Relaxed surfaces of C3Te3In2 (P3m1)

Miller indices refer to the conventional cell with roughly a = 4.3 Å, c = 25.1 Å. A slab's termination, or an adsorbate's site, needn't be the most stable one. Unless it was free, the lattice is the bulk crystal's, which may come from another functional.

A (0001) slab (6 C, 4 In and 6 Te atoms), relaxed in r2SCAN+rVV10 with the first 6 atoms held:
16
Lattice="4.2752 0 0 -2.1376 3.7024 0 0 0 36.0206" pbc="T T F"
In 0 0 13.057
Te 2.138 1.234 14.553
Te 0 2.468 17.841
In 2.138 1.234 19.216
Te 2.138 1.234 21.941
In 0 2.468 23.731
Te 0 0 7.157
In 0 2.468 8.538
Te 0 2.468 11.257
Te 0 0 25.227
C 1.425 0 28.87
C 2.85 0 28.87
C -0.713 1.234 28.87
C 0.713 1.234 28.87
C -1.425 2.468 28.87
C 1.425 2.468 28.87

A (0001) slab (6 C, 4 In and 6 Te atoms), relaxed in r2SCAN+rVV10 with the first 6 atoms held:
16
Lattice="4.2752 0 0 -2.1376 3.7024 0 0 0 35.9578" pbc="T T F"
In 0 2.468 12.103
Te 0 2.468 14.828
In 0 0 16.618
Te 2.138 1.234 18.114
Te 0 2.468 21.402
In 2.138 1.234 22.777
C 1.425 0 7.154
C 2.85 0 7.154
C -0.713 1.234 7.154
C 0.713 1.234 7.154
C -1.425 2.468 7.154
C 1.425 2.468 7.154
Te 0 0 10.729
Te 2.138 1.234 25.499
In 0 2.468 27.307
Te 0 0 28.795
